Relaxed crystal structures

LiIr2Al (Fm-3m), relaxed in PBE:
{"group": "Fm-3m", "cell": {"a": 5.923}, "sites": [["Li", "4b", 0.5, 0.5, 0.5], ["Al", "4a", 0, 0, 0], ["Ir", "8c", 0.25, 0.25, 0.25]]}

LiIr (Pm-3m), relaxed in PBE:
{"group": "Pm-3m", "cell": {"a": 2.894}, "sites": [["Li", "1a", 0, 0, 0], ["Ir", "1b", 0.5, 0.5, 0.5]]}

Li2Ir3B2 (Pbam), relaxed in PBE:
{"group": "Pbam", "cell": {"a": 5.798, "b": 9.625, "c": 2.863}, "sites": [["Li", "4g", 0.155, 0.0745, 0], ["Ir", "2d", 0, 0.5, 0.5], ["Ir", "4h", 0.3288, 0.2768, 0.5], ["B", "4g", 0.0569, 0.3313, 0]]}

LiRh3 (Imm2), relaxed in PBE:
{"group": "Imm2", "cell": {"a": 2.676, "b": 8.65, "c": 4.686}, "sites": [["Li", "2a", 0, 0, 0], ["Rh", "2b", 0, 0.5, 0.0095], ["Rh", "4d", 0, 0.2444, 0.3181]]}

LiOsRh2 (Imm2), relaxed in PBE:
{"group": "Imm2", "cell": {"a": 2.682, "b": 8.506, "c": 4.79}, "sites": [["Li", "2a", 0, 0, 0], ["Os", "2b", 0, 0.5, 0.0101], ["Rh", "4d", 0, 0.2428, 0.3309]]}

LiRh2Ir (Imm2), relaxed in PBE:
{"group": "Imm2", "cell": {"a": 2.677, "b": 8.657, "c": 4.714}, "sites": [["Li", "2a", 0, 0, 0], ["Ir", "2b", 0, 0.5, 0.0107], ["Rh", "4d", 0, 0.2431, 0.3202]]}

Li2Os3B2 (Pbam), relaxed in PBE:
{"group": "Pbam", "cell": {"a": 5.776, "b": 9.411, "c": 2.894}, "sites": [["Li", "4g", 0.1582, 0.072, 0], ["Os", "2d", 0, 0.5, 0.5], ["Os", "4h", 0.3352, 0.2838, 0.5], ["B", "4g", 0.0593, 0.3286, 0]]}

Li3Rh5Ir4 (Imm2), relaxed in PBE:
{"group": "Imm2", "cell": {"a": 8.045, "b": 8.724, "c": 4.676}, "sites": [["Li", "2a", 0, 0, 0], ["Li", "4c", 0.3319, 0, -0.0041], ["Rh", "2b", 0, 0.5, 0.0027], ["Rh", "4c", 0.3338, 0.5, 0.0126], ["Rh", "4d", 0, 0.2436, 0.3183], ["Ir", "8e", 0.333, 0.2425, 0.3181]]}
